Relaxed structures from a DFT study of these cases:
- the reaction Zn(dmae)* + F* + Hdmae(g) → Zn(dmae)2* + HF(g) (dmae = 2-dimethylaminoethoxide) at a top Zn atom (originally bonded to 4 F and 1 O) on fluorinated wurtzite ZnO(10-10), with 11.9 F per nm²
- the reaction Zn(dmae)2* → Zn vacancy + Zn(dmae)2(g) (dmae = 2-dimethylaminoethoxide) at a top Zn atom (originally bonded to 4 F and 1 O) on fluorinated wurtzite ZnO(10-10), with 11.9 F per nm²
- the reaction Zn* + 2 F* → Zn vacancy + ZnF2(g) at a top Zn atom (originally bonded to 4 F and 1 O) on fluorinated wurtzite ZnO(10-10), with 11.9 F per nm²
- the reaction Zn* + 2 F* + 2 Hdmae(g) → Zn vacancy + Zn(dmae)2(g) + 2 HF(g) (dmae = 2-dimethylaminoethoxide) at a top Zn atom (originally bonded to 4 F and 1 O) on fluorinated wurtzite ZnO(10-10), with 11.9 F per nm²
- a top Zn atom (originally bonded to 4 F and 1 O) carrying 1 dmae (the surface has 1 F fewer; dmae = 2-dimethylaminoethoxide) on fluorinated wurtzite ZnO(10-10), with 11.9 F per nm²
- a top Zn atom (originally bonded to 4 F and 1 O) carrying 2 dmae (the surface has 2 F fewer; dmae = 2-dimethylaminoethoxide) on fluorinated wurtzite ZnO(10-10), with 11.9 F per nm²

They can include metastable forms and reference structures, such as a clean host or a free molecule. Learned potentials proposed many of the starting structures, and made any amorphous part.

A slab (C8F30H20N2O50Zn64), relaxed in r2SCAN+rVV10 with the first 72 atoms held:
174
Lattice="12.232 0 0 -5.4269 10.9622 0 0 0 32.5" pbc="T T F"
F 7.604 2.604 6
F 3.189 5.344 6
F -1.225 8.085 6
F 6.592 10.825 6
F 5.708 0.108 6.566
F 1.293 2.848 6.566
F 9.11 5.589 6.566
F 4.696 8.329 6.566
Zn 0.763 1.065 7.164
Zn 8.58 3.806 7.164
Zn 4.166 6.546 7.164
Zn -0.249 9.287 7.164
Zn 6.806 1.475 7.353
Zn 2.391 4.216 7.353
Zn -2.023 6.957 7.353
Zn 5.794 9.697 7.353
O 2.419 0.333 7.753
O 10.237 3.073 7.753
O 5.822 5.814 7.753
O 1.407 8.554 7.753
F 8.484 0.379 7.923
F 4.069 3.119 7.923
F -0.345 5.86 7.923
F 7.472 8.6 7.923
O 11.643 0.29 8.563
Zn 10.093 1.431 8.645
O 7.228 3.031 8.563
Zn 5.678 4.171 8.645
O 2.813 5.771 8.563
Zn 1.264 6.912 8.645
O -1.601 8.512 8.563
Zn -3.151 9.652 8.645
Zn 3.641 1.34 8.679
Zn -0.774 4.081 8.679
Zn 7.043 6.822 8.679
Zn 2.629 9.562 8.679
F 5.519 0.695 8.988
F 1.105 3.436 8.988
F 8.922 6.176 8.988
F 4.507 8.917 8.988
Zn 12.2 0.006 10.413
Zn 7.785 2.747 10.413
Zn 3.371 5.487 10.413
Zn -1.044 8.228 10.413
O 9.46 1.704 10.505
O 5.045 4.444 10.505
O 0.63 7.185 10.505
O -3.784 9.925 10.505
O 3.331 1.725 10.573
O -1.083 4.466 10.573
O 6.734 7.206 10.573
O 2.319 9.947 10.573
Zn 6.114 0.017 10.766
Zn 1.699 2.757 10.766
Zn -2.716 5.498 10.766
Zn 5.102 8.238 10.766
Zn 9.171 0.023 11.44
Zn 10.832 2.724 11.447
Zn 4.756 2.763 11.44
Zn 0.342 5.504 11.44
Zn 6.417 5.465 11.447
Zn -4.073 8.244 11.44
Zn 2.002 8.205 11.447
Zn -2.412 10.946 11.447
O 0.27 1.677 11.48
O 6.446 1.766 11.519
O 8.087 4.417 11.48
O 2.031 4.507 11.519
O -2.384 7.247 11.519
O 3.673 7.158 11.48
O -0.742 9.898 11.48
O 5.433 9.988 11.519
O 2.47 0.299 13.332
O 8.694 0.371 13.338
O 10.296 3.003 13.325
O 4.225 3.102 13.302
Zn 8.644 4.067 13.344
O -0.193 5.84 13.291
O 5.893 5.769 13.341
Zn 4.215 6.791 13.317
O 1.468 8.521 13.343
O 7.639 8.634 13.31
Zn 0.787 1.339 13.355
Zn 7.015 1.393 13.366
Zn 2.565 4.145 13.373
Zn -1.829 6.919 13.384
Zn -0.226 9.558 13.356
Zn 5.975 9.687 13.39
Zn 7.364 6.848 13.992
Zn 3.906 1.361 14.081
Zn -0.546 4.121 14.095
Zn 2.895 9.594 14.079
O 5.571 0.347 14.22
O 1.126 3.103 14.212
O 8.984 5.82 14.188
O 4.542 8.542 14.198
O 7.3 3.053 14.321
O 2.847 5.839 14.322
O 11.668 0.374 14.382
Zn 5.62 4.057 14.354
Zn 1.138 6.835 14.377
O -1.568 8.576 14.361
Zn -3.249 9.608 14.436
Zn 9.981 1.417 14.499
F 6.9 7.445 15.831
F 3.193 1.826 15.881
F -1.337 4.438 15.852
F 2.359 10.242 15.906
Zn 4.996 8.071 15.985
Zn 1.37 2.72 16.095
O 4.951 4.249 16.147
Zn 3.462 5.478 16.113
Zn 9.232 5.479 16.115
Zn 0.477 10.932 16.107
Zn 7.869 2.884 16.221
O 0.513 6.948 16.167
Zn -0.832 8.262 16.222
Zn 0.07 0.172 16.272
O -3.804 9.968 16.279
O 9.389 1.71 16.362
F 5.381 9.832 16.725
F 6.298 1.734 16.94
F 2.003 4.396 16.927
O 7.797 4.624 16.939
F -2.517 7.231 16.917
O -0.762 9.945 17.039
O 0.14 1.837 17.129
O 4.362 6.803 17.2
Zn 9.202 0.024 17.342
Zn 4.621 2.861 17.449
Zn 6.128 5.474 17.449
Zn -4.127 8.404 17.467
Zn 0.444 5.687 17.556
Zn -2.398 10.75 17.57
Zn 10.764 2.557 17.92
F 7.052 7.077 18.347
F 3.014 9.502 18.337
F 3.626 1.506 18.351
O -0.794 4.524 18.417
Zn 3.212 7.592 18.53
F 10.397 0.642 18.709
F 5.301 4.185 18.766
F -3.288 9.53 18.831
H 7.587 2.904 18.86
H 8.76 4.827 18.915
O 1.658 6.469 18.912
H -1.568 6.21 19.376
C -1.433 5.13 19.527
H 8.24 1.387 19.555
C 8.177 2.47 19.664
N 9.529 3.045 19.652
C 9.43 4.513 19.718
H 1.491 4.833 20.177
H 3.833 5.301 20.202
C 1.76 5.897 20.202
H 5.685 6.615 20.217
H -0.829 5.007 20.436
N 3.738 7.355 20.506
H 5.588 8.353 20.519
H 7.669 2.701 20.61
H 8.999 4.827 20.681
C 3.185 6.001 20.737
H 10.271 1.443 20.779
C 10.281 2.528 20.811
H -0.914 2.862 20.766
C 5.179 7.382 20.798
H 1.059 6.396 20.886
H 1.988 8.409 21.041
H 3.479 9.353 21.074
C 3.044 8.381 21.302
H 9.829 2.887 21.745
H 3.21 5.754 21.808
H 5.354 7.208 21.867
H 3.151 8.171 22.373

A slab (C8F30H20N2O50Zn64), relaxed in r2SCAN+rVV10 with the first 72 atoms held:
174
Lattice="12.232 0 0 -5.4269 10.9622 0 0 0 32.5" pbc="T T F"
F 7.604 2.604 6
F 3.189 5.344 6
F -1.225 8.085 6
F 6.592 10.825 6
F 5.708 0.108 6.566
F 1.293 2.848 6.566
F 9.11 5.589 6.566
F 4.696 8.329 6.566
Zn 0.763 1.065 7.164
Zn 8.58 3.806 7.164
Zn 4.166 6.546 7.164
Zn -0.249 9.287 7.164
Zn 6.806 1.475 7.353
Zn 2.391 4.216 7.353
Zn -2.023 6.957 7.353
Zn 5.794 9.697 7.353
O 2.419 0.333 7.753
O 10.237 3.073 7.753
O 5.822 5.814 7.753
O 1.407 8.554 7.753
F 8.484 0.379 7.923
F 4.069 3.119 7.923
F -0.345 5.86 7.923
F 7.472 8.6 7.923
O 11.643 0.29 8.563
Zn 10.093 1.431 8.645
O 7.228 3.031 8.563
Zn 5.678 4.171 8.645
O 2.813 5.771 8.563
Zn 1.264 6.912 8.645
O -1.601 8.512 8.563
Zn -3.151 9.652 8.645
Zn 3.641 1.34 8.679
Zn -0.774 4.081 8.679
Zn 7.043 6.822 8.679
Zn 2.629 9.562 8.679
F 5.519 0.695 8.988
F 1.105 3.436 8.988
F 8.922 6.176 8.988
F 4.507 8.917 8.988
Zn 12.2 0.006 10.413
Zn 7.785 2.747 10.413
Zn 3.371 5.487 10.413
Zn -1.044 8.228 10.413
O 9.46 1.704 10.505
O 5.045 4.444 10.505
O 0.63 7.185 10.505
O -3.784 9.925 10.505
O 3.331 1.725 10.573
O -1.083 4.466 10.573
O 6.734 7.206 10.573
O 2.319 9.947 10.573
Zn 6.114 0.017 10.766
Zn 1.699 2.757 10.766
Zn -2.716 5.498 10.766
Zn 5.102 8.238 10.766
Zn 9.171 0.023 11.44
Zn 10.832 2.724 11.447
Zn 4.756 2.763 11.44
Zn 0.342 5.504 11.44
Zn 6.417 5.465 11.447
Zn -4.073 8.244 11.44
Zn 2.002 8.205 11.447
Zn -2.412 10.946 11.447
O 0.27 1.677 11.48
O 6.446 1.766 11.519
O 8.087 4.417 11.48
O 2.031 4.507 11.519
O -2.384 7.247 11.519
O 3.673 7.158 11.48
O -0.742 9.898 11.48
O 5.433 9.988 11.519
O 2.489 0.304 13.343
O 8.65 0.369 13.312
Zn 0.807 1.338 13.347
O 10.281 3.019 13.304
O 4.248 3.128 13.309
O -0.202 5.832 13.288
O 5.887 5.797 13.342
Zn 4.199 6.821 13.347
O 7.651 8.613 13.315
Zn 6.991 1.419 13.376
Zn 8.624 4.08 13.351
Zn 2.58 4.162 13.372
Zn -1.843 6.903 13.388
O 1.466 8.492 13.361
Zn -0.213 9.547 13.35
Zn 5.978 9.64 13.375
Zn -0.518 4.097 14.049
Zn 3.932 1.372 14.056
Zn 7.343 6.853 14.057
Zn 2.869 9.601 14.091
O 5.572 0.336 14.225
O 1.15 3.096 14.21
O 8.971 5.817 14.239
O 4.531 8.577 14.226
O 11.672 0.349 14.328
O 7.258 3.088 14.331
O 2.846 5.833 14.349
O -1.559 8.567 14.346
Zn 9.987 1.38 14.388
Zn 5.582 4.122 14.401
Zn 1.124 6.807 14.418
Zn -3.228 9.59 14.417
F 3.329 2.027 15.844
F -1.311 4.305 15.832
F 6.754 7.511 15.851
F 2.35 10.269 15.909
Zn 1.459 2.761 16.102
Zn 9.305 5.438 16.145
Zn 4.868 8.221 16.085
Zn 0.467 10.916 16.121
Zn 0.092 0.125 16.176
O 9.44 1.715 16.226
Zn 7.882 2.855 16.192
O 4.999 4.411 16.237
Zn 3.43 5.572 16.196
O 0.358 6.833 16.163
Zn -0.865 8.251 16.221
O -3.807 9.918 16.257
F 6.286 1.75 16.899
F -2.597 7.251 16.859
F 5.328 9.974 16.909
F 1.947 4.458 17.006
O -0.785 9.928 17.041
O 0.248 1.763 17.063
O 7.981 4.513 17.068
O 3.886 7.114 17.184
Zn 4.611 2.859 17.434
Zn 8.012 8.349 17.435
Zn 9.142 0.224 17.454
Zn 10.834 2.643 17.492
Zn 6.305 5.273 17.566
Zn -2.439 10.683 17.593
Zn 0.262 5.676 17.66
F 3.566 1.472 18.281
O -0.995 4.376 18.35
F 6.886 7.023 18.315
F 2.816 9.821 18.431
Zn 2.769 7.85 18.505
F 9.918 1.424 18.787
F 5.346 4.057 18.806
F -3.386 9.464 18.81
H 9.154 5.832 18.98
O 1.199 6.768 18.999
H -1.637 6.65 19.613
C -1.544 4.507 19.666
H 10.03 3.652 19.84
C -2.321 5.807 19.785
H 5.27 6.787 20.04
H 3.933 5.638 20.102
H -0.753 4.467 20.422
H 1.753 5.368 20.429
C 1.306 6.369 20.358
H 7.38 5.256 20.511
N 3.413 7.665 20.464
H 4.954 9.092 20.459
C 4.35 6.531 20.565
H 8.089 7.659 20.592
H 0.316 6.321 20.824
H 3.364 9.723 20.905
C 4.04 8.878 21.014
N -2.931 5.975 21.095
C 2.131 7.38 21.141
H 8.475 4.037 21.195
H -2.51 8.028 21.162
H 1.579 8.323 21.189
C 8.167 5.079 21.268
C -3.354 7.352 21.299
H 4.582 6.318 21.617
H 4.291 8.733 22.072
H 2.303 7.024 22.166
H 7.732 5.235 22.257
H 8.498 7.466 22.316

A slab (C8F30H20N2O50Zn64), relaxed in r2SCAN+rVV10 with the first 72 atoms held:
174
Lattice="12.232 0 0 -5.4269 10.9622 0 0 0 32.5" pbc="T T F"
F 7.604 2.604 6
F 3.189 5.344 6
F -1.225 8.085 6
F 6.592 10.825 6
F 5.708 0.108 6.566
F 1.293 2.848 6.566
F 9.11 5.589 6.566
F 4.696 8.329 6.566
Zn 0.763 1.065 7.164
Zn 8.58 3.806 7.164
Zn 4.166 6.546 7.164
Zn -0.249 9.287 7.164
Zn 6.806 1.475 7.353
Zn 2.391 4.216 7.353
Zn -2.023 6.957 7.353
Zn 5.794 9.697 7.353
O 2.419 0.333 7.753
O 10.237 3.073 7.753
O 5.822 5.814 7.753
O 1.407 8.554 7.753
F 8.484 0.379 7.923
F 4.069 3.119 7.923
F -0.345 5.86 7.923
F 7.472 8.6 7.923
O 11.643 0.29 8.563
Zn 10.093 1.431 8.645
O 7.228 3.031 8.563
Zn 5.678 4.171 8.645
O 2.813 5.771 8.563
Zn 1.264 6.912 8.645
O -1.601 8.512 8.563
Zn -3.151 9.652 8.645
Zn 3.641 1.34 8.679
Zn -0.774 4.081 8.679
Zn 7.043 6.822 8.679
Zn 2.629 9.562 8.679
F 5.519 0.695 8.988
F 1.105 3.436 8.988
F 8.922 6.176 8.988
F 4.507 8.917 8.988
Zn 12.2 0.006 10.413
Zn 7.785 2.747 10.413
Zn 3.371 5.487 10.413
Zn -1.044 8.228 10.413
O 9.46 1.704 10.505
O 5.045 4.444 10.505
O 0.63 7.185 10.505
O -3.784 9.925 10.505
O 3.331 1.725 10.573
O -1.083 4.466 10.573
O 6.734 7.206 10.573
O 2.319 9.947 10.573
Zn 6.114 0.017 10.766
Zn 1.699 2.757 10.766
Zn -2.716 5.498 10.766
Zn 5.102 8.238 10.766
Zn 9.171 0.023 11.44
Zn 10.832 2.724 11.447
Zn 4.756 2.763 11.44
Zn 0.342 5.504 11.44
Zn 6.417 5.465 11.447
Zn -4.073 8.244 11.44
Zn 2.002 8.205 11.447
Zn -2.412 10.946 11.447
O 0.27 1.677 11.48
O 6.446 1.766 11.519
O 8.087 4.417 11.48
O 2.031 4.507 11.519
O -2.384 7.247 11.519
O 3.673 7.158 11.48
O -0.742 9.898 11.48
O 5.433 9.988 11.519
O 2.488 0.299 13.341
O 8.649 0.369 13.31
Zn 0.805 1.333 13.344
O 10.282 3.022 13.307
O 4.24 3.127 13.306
O -0.198 5.833 13.297
O 5.886 5.801 13.338
Zn 4.197 6.825 13.348
O 7.661 8.618 13.308
Zn 6.989 1.416 13.375
Zn 8.625 4.082 13.354
Zn 2.572 4.165 13.376
Zn -1.844 6.901 13.391
O 1.465 8.492 13.362
Zn -0.213 9.544 13.351
Zn 5.985 9.638 13.37
Zn 3.933 1.369 14.047
Zn 7.356 6.849 14.035
Zn -0.525 4.101 14.062
Zn 2.869 9.601 14.094
O 5.571 0.333 14.227
O 1.141 3.092 14.203
O 4.533 8.583 14.212
O 11.672 0.346 14.33
O 7.248 3.091 14.32
O 2.844 5.836 14.345
O 8.977 5.812 14.252
Zn 9.988 1.376 14.383
Zn 5.573 4.126 14.392
Zn 1.125 6.813 14.429
O -1.553 8.563 14.354
Zn -3.225 9.589 14.422
F 3.326 1.992 15.842
F 6.783 7.563 15.799
F -1.309 4.337 15.855
F 2.342 10.277 15.908
Zn 1.454 2.722 16.087
Zn 4.903 8.23 16.07
Zn 0.454 10.921 16.127
Zn 0.089 0.115 16.182
O 9.427 1.728 16.215
Zn 7.86 2.856 16.18
O 4.985 4.416 16.224
Zn 9.286 5.451 16.181
Zn 3.425 5.598 16.201
O 0.397 6.853 16.199
Zn -0.862 8.247 16.23
O -3.797 9.924 16.263
F 6.261 1.763 16.898
F -2.588 7.261 16.857
F 5.309 9.99 16.912
F 1.99 4.405 16.964
O 0.228 1.759 17.06
O 7.96 4.504 17.068
O -0.784 9.925 17.059
O 3.872 7.16 17.153
Zn 9.131 0.24 17.449
Zn 4.582 2.88 17.43
Zn 8.032 8.342 17.44
Zn 10.811 2.659 17.469
Zn 6.289 5.273 17.545
Zn 0.317 5.618 17.634
Zn -2.44 10.689 17.599
F 6.8 7.058 18.214
F 3.551 1.487 18.286
O -0.939 4.353 18.367
F 2.76 9.876 18.441
Zn 2.747 7.915 18.465
F 9.921 1.43 18.779
F 5.287 4.113 18.802
F -3.413 9.482 18.823
O 1.469 6.495 18.965
H 8.969 4.116 19.758
C -1.124 4.268 19.786
H -0.854 6.91 19.818
H 5.455 7.654 19.826
H 4.034 5.836 19.927
N -2.804 6.126 20.009
H -1.001 3.226 20.102
H 1.908 4.779 20.055
C 9.741 4.721 20.246
C 1.888 5.869 20.169
H -0.354 4.849 20.292
H -2.099 8.057 20.307
H 7.396 5.784 20.385
C -1.75 7.032 20.432
N 3.438 7.773 20.407
H 4.912 9.261 20.35
H 7.909 7.478 20.502
C 4.84 8.19 20.547
C 3.292 6.314 20.573
C 8.198 6.448 20.713
H 1.178 6.106 20.973
H 2.707 9.591 21.135
H 1.539 8.265 21.186
H 9.7 4.492 21.332
C 2.586 8.528 21.336
H -1.465 6.885 21.494
H 3.496 6.012 21.61
H 5.207 7.987 21.561
H 8.313 6.331 21.808
H 2.866 8.318 22.376

A slab (C8F30H20N2O50Zn64), relaxed in r2SCAN+rVV10 with the first 72 atoms held:
174
Lattice="12.232 0 0 -5.4269 10.9622 0 0 0 32.5" pbc="T T F"
F 7.604 2.604 6
F 3.189 5.344 6
F -1.225 8.085 6
F 6.592 10.825 6
F 5.708 0.108 6.566
F 1.293 2.848 6.566
F 9.11 5.589 6.566
F 4.696 8.329 6.566
Zn 0.763 1.065 7.164
Zn 8.58 3.806 7.164
Zn 4.166 6.546 7.164
Zn -0.249 9.287 7.164
Zn 6.806 1.475 7.353
Zn 2.391 4.216 7.353
Zn -2.023 6.957 7.353
Zn 5.794 9.697 7.353
O 2.419 0.333 7.753
O 10.237 3.073 7.753
O 5.822 5.814 7.753
O 1.407 8.554 7.753
F 8.484 0.379 7.923
F 4.069 3.119 7.923
F -0.345 5.86 7.923
F 7.472 8.6 7.923
O 11.643 0.29 8.563
Zn 10.093 1.431 8.645
O 7.228 3.031 8.563
Zn 5.678 4.171 8.645
O 2.813 5.771 8.563
Zn 1.264 6.912 8.645
O -1.601 8.512 8.563
Zn -3.151 9.652 8.645
Zn 3.641 1.34 8.679
Zn -0.774 4.081 8.679
Zn 7.043 6.822 8.679
Zn 2.629 9.562 8.679
F 5.519 0.695 8.988
F 1.105 3.436 8.988
F 8.922 6.176 8.988
F 4.507 8.917 8.988
Zn 12.2 0.006 10.413
Zn 7.785 2.747 10.413
Zn 3.371 5.487 10.413
Zn -1.044 8.228 10.413
O 9.46 1.704 10.505
O 5.045 4.444 10.505
O 0.63 7.185 10.505
O -3.784 9.925 10.505
O 3.331 1.725 10.573
O -1.083 4.466 10.573
O 6.734 7.206 10.573
O 2.319 9.947 10.573
Zn 6.114 0.017 10.766
Zn 1.699 2.757 10.766
Zn -2.716 5.498 10.766
Zn 5.102 8.238 10.766
Zn 9.171 0.023 11.44
Zn 10.832 2.724 11.447
Zn 4.756 2.763 11.44
Zn 0.342 5.504 11.44
Zn 6.417 5.465 11.447
Zn -4.073 8.244 11.44
Zn 2.002 8.205 11.447
Zn -2.412 10.946 11.447
O 0.27 1.677 11.48
O 6.446 1.766 11.519
O 8.087 4.417 11.48
O 2.031 4.507 11.519
O -2.384 7.247 11.519
O 3.673 7.158 11.48
O -0.742 9.898 11.48
O 5.433 9.988 11.519
O 2.486 0.314 13.343
O 8.625 0.336 13.288
Zn 0.809 1.356 13.344
O 10.294 3.028 13.324
O 4.234 3.131 13.308
O -0.207 5.811 13.291
O 5.892 5.801 13.34
Zn 4.207 6.823 13.342
O 1.46 8.489 13.336
O 7.647 8.603 13.315
Zn 6.999 1.429 13.385
Zn 8.623 4.079 13.352
Zn 2.567 4.165 13.371
Zn -1.83 6.908 13.386
Zn -0.206 9.554 13.352
Zn 5.979 9.638 13.37
Zn 3.946 1.368 14.052
Zn 7.362 6.837 14.058
Zn 2.855 9.591 14.109
O 5.58 0.337 14.231
O 1.128 3.112 14.234
Zn -0.562 4.122 14.151
O 4.536 8.577 14.23
O 11.676 0.358 14.323
O 7.257 3.101 14.329
O 2.844 5.84 14.341
O 8.999 5.812 14.252
O -1.554 8.57 14.347
Zn 9.966 1.36 14.352
Zn 5.588 4.117 14.394
Zn 1.121 6.82 14.38
Zn -3.223 9.587 14.396
F 3.354 2.003 15.854
F 6.768 7.453 15.863
F 2.227 9.997 15.94
F -1.205 4.424 15.996
Zn 0.079 0.107 16.144
O 9.241 1.524 16.095
Zn 1.496 2.784 16.087
O 0.368 6.89 16.121
Zn 4.9 8.205 16.073
Zn 0.469 10.922 16.133
Zn 7.929 2.86 16.217
O 4.99 4.414 16.222
Zn 9.315 5.435 16.162
Zn 3.433 5.574 16.173
Zn -0.866 8.298 16.236
O -3.815 9.885 16.23
F 6.27 1.752 16.922
F 5.381 9.938 16.931
F 1.936 4.493 17.028
O 7.946 4.538 17.039
F -2.559 7.226 16.967
O -0.842 9.982 17.043
O 0.531 1.628 17.161
O 3.964 7.075 17.204
Zn 9.175 0.222 17.41
Zn 4.638 2.876 17.428
Zn 8.034 8.361 17.45
Zn 6.285 5.325 17.542
Zn -2.505 10.763 17.54
Zn 0.245 5.773 17.612
F 3.572 1.515 18.315
Zn -0.647 2.464 18.347
F 6.927 7.042 18.343
Zn 2.787 7.887 18.406
F 2.921 9.858 18.47
O -0.665 4.438 18.668
F 10.054 1.345 18.787
F 5.309 4.122 18.802
F -3.494 9.603 18.818
O 1.028 7.18 18.85
H 1.666 3.679 19.804
H 2.119 1.995 20.006
C -0.709 4.691 20.067
H 4.112 5.752 20.102
H 5.278 7.074 20.133
C 0.839 7.636 20.178
H 0.778 8.734 20.177
N 0.082 2.382 20.321
H -1.562 5.338 20.308
C 1.491 2.788 20.407
H 0.202 5.21 20.375
H 0.502 0.333 20.463
N 3.286 7.666 20.453
H 4.548 9.342 20.538
C 4.374 6.684 20.603
H -0.1 7.268 20.601
H 10.388 2.993 20.783
H 11.073 0.796 20.884
C -0.832 3.399 20.865
C -0.112 1.08 20.969
H 2.044 6.082 21.021
C 2.013 7.174 21.035
H 2.871 9.667 20.969
C 3.68 8.945 21.063
H 1.777 2.991 21.449
H 4.575 6.482 21.663
H -0.622 3.601 21.927
H 0.176 1.125 22.028
H 1.915 7.502 22.078
H 3.928 8.798 22.122

A molecule (C8H20N2O2Zn), relaxed in r2SCAN+rVV10:
33
C8H20N2O2Zn
Zn 0.46 0.531 -0.355
O 1.592 1.101 1.011
C 0.934 1.92 1.916
C -0.523 1.484 2.124
N -1.183 1.289 0.82
C -2.365 0.438 0.907
C -1.528 2.562 0.178
H 0.953 2.981 1.604
H 1.424 1.888 2.901
H -1.081 2.2 2.745
H -0.524 0.513 2.627
H -2.744 0.25 -0.098
H -2.098 -0.513 1.369
H -3.16 0.905 1.505
H -1.873 2.364 -0.836
H -2.31 3.089 0.742
H -0.645 3.198 0.124
O -0.166 0.542 -2.109
C 0.213 -0.601 -2.798
C 0.217 -1.837 -1.888
N 0.958 -1.549 -0.647
C 0.61 -2.456 0.441
C 2.409 -1.547 -0.855
H 1.209 -0.492 -3.266
H -0.486 -0.81 -3.623
H 0.632 -2.72 -2.398
H -0.814 -2.057 -1.599
H 1.112 -2.128 1.353
H -0.468 -2.437 0.604
H 0.911 -3.49 0.221
H 2.896 -1.187 0.051
H 2.774 -2.554 -1.099
H 2.664 -0.874 -1.673
